Relaxed structures from a DFT study of these cases:
- MoCl5 adsorbed on a full inhibitor layer of benzenethiol (bound by PhSH → C6H5S* + ½ H2; 2.8 per nm²) on bare TiN(100)
- the reaction [C6H5S]* + MoCl5 → Cl* + [C6H5S]MoCl4* at a full inhibitor layer of benzenethiol (bound by PhSH → C6H5S* + ½ H2; 2.8 per nm²) on bare TiN(100)
- the reaction MoCl5 → MoCl4* + Cl* at a full inhibitor layer of benzenethiol (bound by PhSH → C6H5S* + ½ H2; 2.8 per nm²) on bare TiN(100)
- the reaction MoCl5 → MoCl5* (between the inhibitors) at a full inhibitor layer of benzenethiol (bound by PhSH → C6H5S* + ½ H2; 2.8 per nm²) on bare TiN(100)
- MoCl5 adsorbed on a full inhibitor layer of benzenethiol (bound by PhSH → C6H5S* + ½ H2; 2.8 per nm²), less one molecule per cell, on bare TiN(100)
- the reaction MoCl5 → MoCl4* + Cl* at a full inhibitor layer of benzenethiol (bound by PhSH → C6H5S* + ½ H2; 2.8 per nm²), less one molecule per cell, on bare TiN(100)

They can include metastable forms and reference structures, such as a clean host or a free molecule. Learned potentials proposed many of the starting structures, and made any amorphous part.

A slab (C30H25N80S5Ti80), relaxed in r2SCAN+rVV10 with the first 80 atoms held:
220
Lattice="13.3585 0 0 0 13.3585 0 0 0 27.5" pbc="T T F"
N 0 0 6
N 6.679 0 6
Ti 4.676 0.668 6
Ti 11.355 0.668 6
N 2.672 1.336 6
N 9.351 1.336 6
Ti 0.668 2.004 6
Ti 7.347 2.004 6
N 5.343 2.672 6
N 12.023 2.672 6
Ti 3.34 3.34 6
Ti 10.019 3.34 6
N 1.336 4.008 6
N 8.015 4.008 6
Ti 6.011 4.676 6
Ti 12.691 4.676 6
N 4.008 5.343 6
N 10.687 5.343 6
Ti 2.004 6.011 6
Ti 8.683 6.011 6
N 0 6.679 6
N 6.679 6.679 6
Ti 4.676 7.347 6
Ti 11.355 7.347 6
N 2.672 8.015 6
N 9.351 8.015 6
Ti 0.668 8.683 6
Ti 7.347 8.683 6
N 5.343 9.351 6
N 12.023 9.351 6
Ti 3.34 10.019 6
Ti 10.019 10.019 6
N 1.336 10.687 6
N 8.015 10.687 6
Ti 6.011 11.355 6
Ti 12.691 11.355 6
N 4.008 12.023 6
N 10.687 12.023 6
Ti 2.004 12.691 6
Ti 8.683 12.691 6
Ti 0 0 8.112
Ti 6.679 0 8.112
N 4.676 0.668 8.112
N 11.355 0.668 8.112
Ti 2.672 1.336 8.112
Ti 9.351 1.336 8.112
N 0.668 2.004 8.112
N 7.347 2.004 8.112
Ti 5.343 2.672 8.112
Ti 12.023 2.672 8.112
N 3.34 3.34 8.112
N 10.019 3.34 8.112
Ti 1.336 4.008 8.112
Ti 8.015 4.008 8.112
N 6.011 4.676 8.112
N 12.691 4.676 8.112
Ti 4.008 5.343 8.112
Ti 10.687 5.343 8.112
N 2.004 6.011 8.112
N 8.683 6.011 8.112
Ti 0 6.679 8.112
Ti 6.679 6.679 8.112
N 4.676 7.347 8.112
N 11.355 7.347 8.112
Ti 2.672 8.015 8.112
Ti 9.351 8.015 8.112
N 0.668 8.683 8.112
N 7.347 8.683 8.112
Ti 5.343 9.351 8.112
Ti 12.023 9.351 8.112
N 3.34 10.019 8.112
N 10.019 10.019 8.112
Ti 1.336 10.687 8.112
Ti 8.015 10.687 8.112
N 6.011 11.355 8.112
N 12.691 11.355 8.112
Ti 4.008 12.023 8.112
Ti 10.687 12.023 8.112
N 2.004 12.691 8.112
N 8.683 12.691 8.112
Ti 4.672 0.652 10.231
Ti 11.347 0.65 10.217
Ti 0.673 2.01 10.247
Ti 7.352 1.995 10.226
N 5.342 2.666 10.242
N 12.02 2.673 10.248
Ti 3.33 3.349 10.209
Ti 10.014 3.374 10.242
Ti 6.005 4.677 10.245
Ti 12.689 4.681 10.223
Ti 2.002 5.991 10.211
Ti 8.689 5.994 10.227
N 0.001 6.692 10.241
N 6.677 6.676 10.245
Ti 4.665 7.334 10.231
Ti 11.34 7.321 10.222
N 2.673 8.019 10.242
N 9.353 8.019 10.246
Ti 0.681 8.722 10.225
Ti 7.353 8.68 10.223
N 5.342 9.343 10.24
N 12.023 9.349 10.242
Ti 3.344 10.044 10.226
Ti 10.032 10.047 10.242
N 8.021 10.682 10.247
Ti 6.017 11.353 10.206
Ti 12.705 11.365 10.224
Ti 1.987 12.662 10.248
Ti 8.675 12.682 10.248
N 13.357 0.006 10.272
N 2.667 1.326 10.257
N 9.35 1.341 10.253
N 1.33 4.005 10.256
N 8.007 4.004 10.251
N 4.004 5.339 10.265
N 10.688 5.345 10.257
N 1.343 10.689 10.256
N 4.007 12.026 10.269
N 10.688 12.026 10.266
N 6.679 13.355 10.262
Ti 5.352 2.665 12.232
Ti 12.027 2.695 12.243
N 3.361 3.288 12.248
Ti 6.657 6.677 12.24
Ti 13.353 6.688 12.23
Ti 2.678 8.019 12.236
Ti 9.35 8.006 12.247
Ti 12.025 9.365 12.235
N 6.036 11.3 12.193
N 4.659 0.7 12.312
N 11.338 0.722 12.255
Ti 2.654 1.338 12.274
Ti 9.329 1.341 12.261
N 10.018 3.339 12.342
Ti 8.011 4.011 12.302
N 12.708 4.684 12.34
Ti 3.973 5.321 12.345
N 8.661 6.023 12.32
N 1.979 6.063 12.269
N 0.672 8.684 12.337
N 7.35 8.671 12.337
Ti 5.358 9.332 12.273
N 3.366 10.006 12.309
Ti 8.033 10.668 12.281
N 12.711 11.318 12.27
Ti 6.661 13.336 12.349
Ti 13.325 13.334 12.337
N 0.651 2.011 12.387
N 7.338 1.991 12.355
Ti 1.353 4.034 12.359
N 5.994 4.673 12.394
Ti 10.693 5.367 12.425
N 4.661 7.337 12.385
N 11.365 7.366 12.357
N 10.029 10.02 12.394
Ti 4.039 12.044 12.351
Ti 10.688 12.051 12.386
N 2.006 12.699 12.39
N 8.682 12.691 12.398
Ti 1.359 10.674 12.468
H 1.492 1.957 14.593
S 2.466 4.709 14.57
S 5.484 12.528 14.608
S 11.625 12.901 14.601
H 0.009 8.307 14.696
H 7.757 5.358 14.812
H 10.858 10.109 14.803
S 10.632 5.566 14.879
H 4.227 9.994 14.862
S 1.594 10.805 14.859
C 6.159 10.943 14.919
C 8.151 4.371 15.03
C 5.295 9.827 14.965
C 7.537 10.729 15.115
H 8.219 11.576 15.119
C 2.356 2.025 15.249
H 6.213 3.456 15.155
C 9.541 4.217 15.184
C 7.283 3.301 15.25
C 5.785 8.557 15.28
C 2.984 3.269 15.435
H 5.083 7.733 15.365
C 8.007 9.451 15.432
C 10.026 2.956 15.548
C 0.742 8.21 15.487
C 7.142 8.367 15.527
C 7.778 2.057 15.625
H 9.059 9.316 15.645
H 11.095 2.811 15.668
C 1.618 9.276 15.739
C 11.369 10.386 15.722
H 7.1 1.229 15.794
C 9.153 1.894 15.767
H 7.528 7.395 15.811
H 2.25 13.319 15.83
C 11.856 11.689 15.856
C 2.745 0.913 15.99
H 9.563 0.931 16.051
H 0.037 6.28 16.083
C 0.74 7.079 16.291
C 4 3.365 16.392
H 4.472 4.327 16.565
H 11.138 8.453 16.627
C 2.492 9.165 16.83
C 11.51 9.465 16.754
C 3.764 1.022 16.929
C 12.499 12.048 17.046
C 4.383 2.251 17.129
H 3.157 9.99 17.057
H 12.889 13.054 17.155
C 1.62 6.978 17.362
H 4.074 0.154 17.496
C 2.494 8.027 17.626
H 5.175 2.347 17.864
C 12.152 9.828 17.93
H 1.623 6.09 17.981
C 12.648 11.122 18.067
H 3.179 7.967 18.464
H 12.28 9.105 18.726
H 13.158 11.412 18.978

A slab (C30Cl5H25MoN80S5Ti80, net moment 3 μB), relaxed in r2SCAN+rVV10 with the first 80 atoms held:
226
Lattice="13.3585 0 0 0 13.3585 0 0 0 27.5" pbc="T T F"
N 0 0 6
N 6.679 0 6
Ti 4.676 0.668 6
Ti 11.355 0.668 6
N 2.672 1.336 6
N 9.351 1.336 6
Ti 0.668 2.004 6
Ti 7.347 2.004 6
N 5.343 2.672 6
N 12.023 2.672 6
Ti 3.34 3.34 6
Ti 10.019 3.34 6
N 1.336 4.008 6
N 8.015 4.008 6
Ti 6.011 4.676 6
Ti 12.691 4.676 6
N 4.008 5.343 6
N 10.687 5.343 6
Ti 2.004 6.011 6
Ti 8.683 6.011 6
N 0 6.679 6
N 6.679 6.679 6
Ti 4.676 7.347 6
Ti 11.355 7.347 6
N 2.672 8.015 6
N 9.351 8.015 6
Ti 0.668 8.683 6
Ti 7.347 8.683 6
N 5.343 9.351 6
N 12.023 9.351 6
Ti 3.34 10.019 6
Ti 10.019 10.019 6
N 1.336 10.687 6
N 8.015 10.687 6
Ti 6.011 11.355 6
Ti 12.691 11.355 6
N 4.008 12.023 6
N 10.687 12.023 6
Ti 2.004 12.691 6
Ti 8.683 12.691 6
Ti 0 0 8.112
Ti 6.679 0 8.112
N 4.676 0.668 8.112
N 11.355 0.668 8.112
Ti 2.672 1.336 8.112
Ti 9.351 1.336 8.112
N 0.668 2.004 8.112
N 7.347 2.004 8.112
Ti 5.343 2.672 8.112
Ti 12.023 2.672 8.112
N 3.34 3.34 8.112
N 10.019 3.34 8.112
Ti 1.336 4.008 8.112
Ti 8.015 4.008 8.112
N 6.011 4.676 8.112
N 12.691 4.676 8.112
Ti 4.008 5.343 8.112
Ti 10.687 5.343 8.112
N 2.004 6.011 8.112
N 8.683 6.011 8.112
Ti 0 6.679 8.112
Ti 6.679 6.679 8.112
N 4.676 7.347 8.112
N 11.355 7.347 8.112
Ti 2.672 8.015 8.112
Ti 9.351 8.015 8.112
N 0.668 8.683 8.112
N 7.347 8.683 8.112
Ti 5.343 9.351 8.112
Ti 12.023 9.351 8.112
N 3.34 10.019 8.112
N 10.019 10.019 8.112
Ti 1.336 10.687 8.112
Ti 8.015 10.687 8.112
N 6.011 11.355 8.112
N 12.691 11.355 8.112
Ti 4.008 12.023 8.112
Ti 10.687 12.023 8.112
N 2.004 12.691 8.112
N 8.683 12.691 8.112
Ti 4.647 0.646 10.242
Ti 11.327 0.685 10.236
Ti 0.674 2.002 10.225
Ti 7.35 1.976 10.236
Ti 3.338 3.326 10.217
Ti 10.029 3.35 10.237
N 8.005 4.001 10.248
Ti 5.982 4.678 10.239
Ti 12.67 4.669 10.229
Ti 2.024 5.999 10.213
Ti 8.702 6.002 10.219
N 0.004 6.683 10.244
N 6.684 6.675 10.241
Ti 4.67 7.332 10.216
Ti 11.344 7.334 10.219
N 2.676 8.021 10.244
N 9.357 8.018 10.249
Ti 0.675 8.706 10.235
Ti 7.363 8.684 10.218
N 5.351 9.343 10.24
N 12.03 9.352 10.246
Ti 3.353 10.047 10.225
Ti 5.997 11.366 10.215
Ti 12.702 11.362 10.224
Ti 2.022 12.691 10.228
N 13.353 0.005 10.267
N 2.666 1.335 10.251
N 9.342 1.341 10.26
N 5.341 2.658 10.254
N 12.024 2.673 10.255
N 1.332 4.01 10.263
N 4.005 5.336 10.252
N 10.687 5.343 10.259
Ti 10.038 10.033 10.25
N 1.346 10.693 10.254
N 8.022 10.688 10.253
N 4.005 12.02 10.287
N 10.691 12.03 10.264
Ti 8.682 12.69 10.256
N 6.669 13.353 10.269
Ti 8.013 4.01 12.242
Ti 6.67 6.675 12.233
Ti 13.351 6.686 12.235
Ti 2.684 8.013 12.241
N 6.018 11.298 12.197
N 1.997 12.725 12.247
N 4.635 0.672 12.317
N 11.342 0.698 12.297
N 0.666 2.012 12.263
N 7.312 2.001 12.35
Ti 5.329 2.675 12.269
N 3.344 3.305 12.259
N 10.01 3.364 12.341
Ti 1.369 4.024 12.299
N 12.709 4.693 12.317
N 1.979 6.049 12.28
N 8.655 6.007 12.32
N 11.373 7.366 12.317
Ti 9.357 8.001 12.263
N 7.369 8.671 12.326
Ti 5.382 9.341 12.269
Ti 12.041 9.37 12.268
N 3.392 9.975 12.288
Ti 8.053 10.673 12.288
N 12.72 11.335 12.296
Ti 10.695 12.044 12.347
Ti 13.327 13.352 12.31
Ti 9.322 1.333 12.37
Ti 12.022 2.697 12.365
N 6.009 4.68 12.375
Ti 3.998 5.349 12.388
Ti 10.674 5.355 12.444
N 4.683 7.342 12.356
N 0.683 8.687 12.389
N 10.032 10.019 12.383
Ti 1.354 10.671 12.368
N 8.672 12.681 12.375
Ti 6.646 13.321 12.356
Ti 2.642 1.337 12.503
Ti 3.988 12.005 12.614
H 5.646 3.691 14.436
H 11.306 9.833 14.462
S 2.177 11.436 14.553
S 5.599 12.502 14.62
Cl 2.379 1.329 14.727
Cl 12.381 2.719 14.734
S 3.06 5.116 14.654
Cl 9.087 1.455 14.817
S 10.745 5.976 14.796
H 1.913 8.477 14.815
H 4.682 9.74 14.787
S 11.805 12.668 14.766
C 5.76 9.75 14.915
C 6.446 10.982 14.898
C 7.827 10.981 15.153
H 8.371 11.92 15.195
C 5.069 3.284 15.266
H 7.946 5.458 15.313
H 5.834 7.653 15.342
C 6.414 8.571 15.273
C 11.972 9.968 15.317
C 8.469 9.788 15.502
C 3.88 3.922 15.646
C 7.773 8.585 15.574
H 6.51 1.763 15.717
C 2.482 8.881 15.651
C 12.293 11.264 15.735
H 12.06 7.873 15.76
H 9.518 9.821 15.766
C 2.678 10.26 15.756
C 9.925 4.897 15.931
H 8.288 7.683 15.883
C 5.584 2.237 16.02
C 8.533 4.864 16.011
C 12.341 8.868 16.084
Mo 11.112 1.164 16.202
H 2.775 6.968 16.562
C 2.935 8.035 16.657
C 3.266 3.534 16.843
C 10.668 4.159 16.867
H 11.747 4.231 16.87
C 3.314 10.779 16.892
C 12.993 11.438 16.928
C 7.893 4.125 17.002
H 3.454 11.851 16.969
H 2.337 4.007 17.141
H 6.815 4.153 17.075
C 4.942 1.831 17.182
C 13.013 9.052 17.285
H 13.248 12.436 17.259
C 3.797 2.502 17.601
Cl 9.85 13.154 17.637
Cl 12.91 1.463 17.708
C 13.333 10.338 17.701
H 5.344 1.008 17.761
C 10.021 3.368 17.816
C 3.583 8.553 17.772
C 8.627 3.348 17.883
H 13.283 8.195 17.89
C 3.767 9.929 17.888
H 3.289 2.199 18.509
H 10.61 2.827 18.548
H 8.129 2.742 18.629
H 3.936 7.888 18.55
H 0.501 10.494 18.634
H 4.266 10.34 18.757

A slab (C30Cl5H25MoN80S5Ti80, net moment 2.7 μB), relaxed in r2SCAN+rVV10 with the first 80 atoms held:
226
Lattice="13.3585 0 0 0 13.3585 0 0 0 27.5" pbc="T T F"
N 0 0 6
N 6.679 0 6
Ti 4.676 0.668 6
Ti 11.355 0.668 6
N 2.672 1.336 6
N 9.351 1.336 6
Ti 0.668 2.004 6
Ti 7.347 2.004 6
N 5.343 2.672 6
N 12.023 2.672 6
Ti 3.34 3.34 6
Ti 10.019 3.34 6
N 1.336 4.008 6
N 8.015 4.008 6
Ti 6.011 4.676 6
Ti 12.691 4.676 6
N 4.008 5.343 6
N 10.687 5.343 6
Ti 2.004 6.011 6
Ti 8.683 6.011 6
N 0 6.679 6
N 6.679 6.679 6
Ti 4.676 7.347 6
Ti 11.355 7.347 6
N 2.672 8.015 6
N 9.351 8.015 6
Ti 0.668 8.683 6
Ti 7.347 8.683 6
N 5.343 9.351 6
N 12.023 9.351 6
Ti 3.34 10.019 6
Ti 10.019 10.019 6
N 1.336 10.687 6
N 8.015 10.687 6
Ti 6.011 11.355 6
Ti 12.691 11.355 6
N 4.008 12.023 6
N 10.687 12.023 6
Ti 2.004 12.691 6
Ti 8.683 12.691 6
Ti 0 0 8.112
Ti 6.679 0 8.112
N 4.676 0.668 8.112
N 11.355 0.668 8.112
Ti 2.672 1.336 8.112
Ti 9.351 1.336 8.112
N 0.668 2.004 8.112
N 7.347 2.004 8.112
Ti 5.343 2.672 8.112
Ti 12.023 2.672 8.112
N 3.34 3.34 8.112
N 10.019 3.34 8.112
Ti 1.336 4.008 8.112
Ti 8.015 4.008 8.112
N 6.011 4.676 8.112
N 12.691 4.676 8.112
Ti 4.008 5.343 8.112
Ti 10.687 5.343 8.112
N 2.004 6.011 8.112
N 8.683 6.011 8.112
Ti 0 6.679 8.112
Ti 6.679 6.679 8.112
N 4.676 7.347 8.112
N 11.355 7.347 8.112
Ti 2.672 8.015 8.112
Ti 9.351 8.015 8.112
N 0.668 8.683 8.112
N 7.347 8.683 8.112
Ti 5.343 9.351 8.112
Ti 12.023 9.351 8.112
N 3.34 10.019 8.112
N 10.019 10.019 8.112
Ti 1.336 10.687 8.112
Ti 8.015 10.687 8.112
N 6.011 11.355 8.112
N 12.691 11.355 8.112
Ti 4.008 12.023 8.112
Ti 10.687 12.023 8.112
N 2.004 12.691 8.112
N 8.683 12.691 8.112
Ti 4.656 0.638 10.245
Ti 11.342 0.648 10.203
Ti 0.667 1.993 10.236
Ti 7.336 1.987 10.238
N 5.34 2.663 10.245
N 12.02 2.675 10.239
Ti 10.011 3.346 10.229
Ti 3.351 3.369 10.22
N 1.33 4.006 10.241
Ti 6.006 4.682 10.225
Ti 12.681 4.705 10.21
N 4.009 5.344 10.249
N 10.687 5.344 10.246
Ti 2.01 6.006 10.217
Ti 8.704 6.008 10.231
N 0.002 6.688 10.241
N 6.688 6.678 10.242
Ti 4.67 7.317 10.23
Ti 11.349 7.35 10.243
N 2.673 8.022 10.249
N 9.359 8.017 10.249
Ti 0.653 8.69 10.235
Ti 7.368 8.678 10.218
N 5.349 9.34 10.24
Ti 3.351 10.049 10.227
Ti 10.055 10.019 10.237
N 8.022 10.683 10.249
Ti 5.989 11.368 10.215
Ti 12.694 11.351 10.241
Ti 2.009 12.685 10.228
N 2.668 1.345 10.258
N 9.342 1.335 10.252
N 8.008 4.003 10.256
N 12.029 9.349 10.268
N 1.339 10.685 10.26
N 4.001 12.024 10.293
N 10.687 12.019 10.277
Ti 8.679 12.686 10.251
N 6.672 13.354 10.267
N 13.356 13.357 10.273
N 11.34 0.713 12.227
Ti 5.348 2.68 12.243
Ti 12.029 2.681 12.23
Ti 1.331 4.015 12.243
Ti 6.681 6.673 12.238
Ti 2.681 7.998 12.242
Ti 8.043 10.676 12.244
N 6.028 11.295 12.231
N 4.64 0.696 12.325
Ti 9.32 1.34 12.269
Ti 2.645 1.37 12.297
N 10.014 3.327 12.328
N 3.332 3.357 12.294
Ti 8.016 4.006 12.284
N 6.024 4.672 12.327
N 12.698 4.66 12.285
Ti 10.687 5.32 12.342
N 2.005 6.012 12.289
N 8.677 5.995 12.33
Ti 13.351 6.679 12.34
N 11.356 7.338 12.321
N 0.698 8.689 12.336
N 7.348 8.68 12.318
Ti 5.37 9.352 12.262
N 3.375 9.984 12.284
N 10.023 10.04 12.346
N 12.719 11.334 12.303
N 1.99 12.744 12.265
Ti 13.317 13.354 12.341
N 0.648 2.018 12.378
N 7.333 1.994 12.379
Ti 4.013 5.347 12.447
N 4.685 7.347 12.371
Ti 9.35 8 12.354
Ti 12.029 9.357 12.417
Ti 1.349 10.687 12.369
Ti 10.696 12.046 12.412
N 8.674 12.682 12.402
Ti 6.652 13.323 12.356
Ti 3.986 12.037 12.588
H 4.567 9.874 14.283
S 2.145 11.519 14.564
S 5.478 12.626 14.609
S 11.557 13.057 14.623
Cl 0.064 6.55 14.702
H 4.666 2.516 14.801
Cl 9.163 8.005 14.75
Cl 12.072 9.306 14.84
S 10.888 4.955 14.918
S 3.961 5.371 14.882
H 1.651 8.653 14.916
H 3.263 0.502 15.028
C 3.608 2.621 15.037
C 5.432 9.867 14.95
C 2.817 1.482 15.146
C 3.063 3.893 15.246
H 7.976 5.583 15.151
C 9.433 4.004 15.265
C 8.134 4.516 15.267
C 5.997 11.097 15.327
H 5.222 7.774 15.368
H 0.851 0.705 15.536
C 1.471 1.59 15.498
H 10.646 2.234 15.477
C 9.639 2.636 15.476
C 7.062 3.661 15.535
H 6.066 4.089 15.582
C 5.722 8.696 15.644
C 8.561 1.789 15.704
C 1.743 3.972 15.704
C 7.27 2.305 15.754
C 0.947 2.834 15.81
C 2.192 9.031 15.778
H 8.748 0.733 15.87
C 2.512 10.385 15.856
H 6.435 1.648 15.967
H 1.332 4.935 15.962
Mo 11.213 7.129 15.98
H 9.586 11.463 15.974
H 13.276 2.937 16.137
C 11.646 12.073 16.092
C 6.859 11.116 16.427
C 10.508 11.398 16.543
H 0.376 12.437 16.464
C 6.575 8.732 16.736
H 2.232 7.137 16.765
C 2.492 8.184 16.835
C 12.838 11.944 16.81
H 7.274 12.059 16.765
C 3.126 10.888 17.01
C 7.123 9.947 17.128
H 3.373 11.943 17.068
H 6.798 7.83 17.29
Cl 9.562 6.819 17.603
Cl 12.766 6.934 17.703
C 10.583 10.579 17.659
C 12.903 11.126 17.929
C 3.109 8.681 17.976
H 7.745 9.989 18.012
H 9.718 10.009 17.969
C 3.423 10.034 18.061
C 11.779 10.431 18.353
H 0.489 11.009 18.447
H 3.338 8.016 18.8
H 3.903 10.427 18.949
H 11.834 9.759 19.201

A slab (C24ClH20N80S4Ti80), relaxed in r2SCAN+rVV10 with the first 80 atoms held:
209
Lattice="13.3585 0 0 0 13.3585 0 0 0 27.5" pbc="T T F"
N 0 0 6
N 6.679 0 6
Ti 4.676 0.668 6
Ti 11.355 0.668 6
N 2.672 1.336 6
N 9.351 1.336 6
Ti 0.668 2.004 6
Ti 7.347 2.004 6
N 5.343 2.672 6
N 12.023 2.672 6
Ti 3.34 3.34 6
Ti 10.019 3.34 6
N 1.336 4.008 6
N 8.015 4.008 6
Ti 6.011 4.676 6
Ti 12.691 4.676 6
N 4.008 5.343 6
N 10.687 5.343 6
Ti 2.004 6.011 6
Ti 8.683 6.011 6
N 0 6.679 6
N 6.679 6.679 6
Ti 4.676 7.347 6
Ti 11.355 7.347 6
N 2.672 8.015 6
N 9.351 8.015 6
Ti 0.668 8.683 6
Ti 7.347 8.683 6
N 5.343 9.351 6
N 12.023 9.351 6
Ti 3.34 10.019 6
Ti 10.019 10.019 6
N 1.336 10.687 6
N 8.015 10.687 6
Ti 6.011 11.355 6
Ti 12.691 11.355 6
N 4.008 12.023 6
N 10.687 12.023 6
Ti 2.004 12.691 6
Ti 8.683 12.691 6
Ti 0 0 8.112
Ti 6.679 0 8.112
N 4.676 0.668 8.112
N 11.355 0.668 8.112
Ti 2.672 1.336 8.112
Ti 9.351 1.336 8.112
N 0.668 2.004 8.112
N 7.347 2.004 8.112
Ti 5.343 2.672 8.112
Ti 12.023 2.672 8.112
N 3.34 3.34 8.112
N 10.019 3.34 8.112
Ti 1.336 4.008 8.112
Ti 8.015 4.008 8.112
N 6.011 4.676 8.112
N 12.691 4.676 8.112
Ti 4.008 5.343 8.112
Ti 10.687 5.343 8.112
N 2.004 6.011 8.112
N 8.683 6.011 8.112
Ti 0 6.679 8.112
Ti 6.679 6.679 8.112
N 4.676 7.347 8.112
N 11.355 7.347 8.112
Ti 2.672 8.015 8.112
Ti 9.351 8.015 8.112
N 0.668 8.683 8.112
N 7.347 8.683 8.112
Ti 5.343 9.351 8.112
Ti 12.023 9.351 8.112
N 3.34 10.019 8.112
N 10.019 10.019 8.112
Ti 1.336 10.687 8.112
Ti 8.015 10.687 8.112
N 6.011 11.355 8.112
N 12.691 11.355 8.112
Ti 4.008 12.023 8.112
Ti 10.687 12.023 8.112
N 2.004 12.691 8.112
N 8.683 12.691 8.112
Ti 4.66 0.638 10.246
Ti 11.345 0.645 10.198
N 9.342 1.333 10.242
Ti 0.665 1.997 10.234
Ti 7.332 1.987 10.227
N 5.334 2.664 10.247
N 12.021 2.678 10.237
Ti 10.017 3.343 10.217
Ti 3.339 3.373 10.232
N 8.008 4.003 10.24
Ti 6 4.68 10.215
Ti 12.71 4.703 10.227
N 10.69 5.344 10.239
Ti 1.995 6.003 10.241
Ti 8.683 6.013 10.227
N 6.681 6.681 10.24
Ti 4.665 7.316 10.234
Ti 11.372 7.34 10.211
N 9.359 8.021 10.241
Ti 0.679 8.675 10.241
Ti 7.349 8.693 10.212
N 5.343 9.342 10.246
N 12.031 9.352 10.246
Ti 3.353 10.046 10.236
Ti 10.03 10.041 10.242
N 8.018 10.687 10.246
Ti 6.004 11.365 10.216
Ti 12.711 11.358 10.222
Ti 2.003 12.681 10.227
Ti 8.669 12.68 10.249
N 13.355 0.001 10.265
N 2.669 1.342 10.257
N 1.333 4.004 10.253
N 4.002 5.345 10.258
N 0.007 6.686 10.269
N 2.678 8.017 10.257
N 1.346 10.681 10.257
N 4.002 12.022 10.303
N 10.689 12.021 10.262
N 6.67 13.355 10.261
N 11.327 0.722 12.232
Ti 9.327 1.334 12.237
Ti 5.338 2.677 12.242
Ti 12.014 2.683 12.221
Ti 8.021 4.005 12.23
Ti 10.683 5.347 12.236
Ti 6.692 6.672 12.236
Ti 9.351 8.017 12.234
Ti 12.038 9.356 12.246
N 6.017 11.304 12.205
N 4.644 0.689 12.342
Ti 2.649 1.342 12.279
N 0.64 2.001 12.343
N 3.335 3.339 12.314
Ti 1.34 4.007 12.295
N 6.036 4.665 12.313
N 12.68 4.663 12.338
N 1.995 6.017 12.342
N 11.334 7.355 12.305
Ti 2.671 8.007 12.262
N 7.364 8.677 12.319
Ti 5.371 9.338 12.272
N 3.378 9.979 12.311
Ti 8.052 10.677 12.285
N 12.723 11.316 12.284
N 1.986 12.738 12.268
Ti 13.306 13.35 12.338
N 7.335 2.002 12.389
N 10.013 3.342 12.381
Ti 4.028 5.361 12.436
N 8.685 6.011 12.391
Ti 13.337 6.68 12.435
N 4.692 7.348 12.359
N 0.681 8.694 12.365
N 10.037 10.02 12.394
Ti 1.361 10.703 12.373
Ti 10.703 12.039 12.369
N 8.685 12.696 12.387
Ti 6.653 13.34 12.354
Ti 4.01 12.021 12.551
S 2.14 11.53 14.595
S 11.682 12.961 14.575
S 5.709 12.553 14.657
Cl 13.022 6.686 14.79
H 1.601 8.647 14.813
H 11.514 10.036 14.784
S 4.2 5.409 14.875
H 4.601 9.912 14.917
C 6.471 10.989 14.916
C 5.679 9.822 14.982
C 1.843 4.035 15.134
H 1.366 5.008 15.089
C 7.861 10.856 15.064
H 8.492 11.739 15.055
C 1.07 2.884 15.23
H 13.346 2.967 15.248
C 3.249 3.957 15.155
C 1.678 1.629 15.311
C 3.85 2.706 15.305
C 6.247 8.586 15.284
H 1.085 0.724 15.368
C 3.067 1.552 15.36
H 4.933 2.633 15.369
H 5.596 7.723 15.398
C 8.419 9.603 15.356
H 3.543 0.583 15.464
C 7.622 8.472 15.482
H 9.487 9.539 15.528
H 8.062 7.518 15.748
C 2.18 8.975 15.672
C 11.987 10.427 15.684
C 2.506 10.326 15.82
C 12.171 11.805 15.813
H 2.242 7.021 16.534
H 12.219 8.495 16.575
C 2.51 8.061 16.665
C 12.359 9.561 16.704
C 3.153 10.749 16.989
C 12.751 12.296 16.989
H 12.892 0.006 17.104
H 3.402 11.797 17.107
C 3.17 8.483 17.813
C 12.933 10.059 17.867
C 3.485 9.83 17.973
C 13.131 11.428 18.002
H 3.434 7.767 18.582
H 13.236 9.381 18.655
H 3.993 10.168 18.868
H 0.226 11.826 18.902

A molecule (C6Cl4H5MoS, net moment 1 μB), relaxed in r2SCAN+rVV10:
17
C6Cl4H5MoS
S 1.465 1.281 0.379
C 0.042 0.255 0.604
C 0.203 -1.067 1.017
C -0.92 -1.843 1.261
C -2.192 -1.306 1.1
C -2.344 0.016 0.697
C -1.229 0.804 0.45
H 1.197 -1.48 1.132
H -0.8 -2.873 1.574
H -3.065 -1.917 1.289
H -3.334 0.437 0.571
H -1.339 1.833 0.13
Mo 2.309 1.17 -1.713
Cl 1.531 2.723 -3.145
Cl 3.901 -0.392 -2.008
Cl 0.687 -0.312 -2.417
Cl 3.891 2.671 -0.92
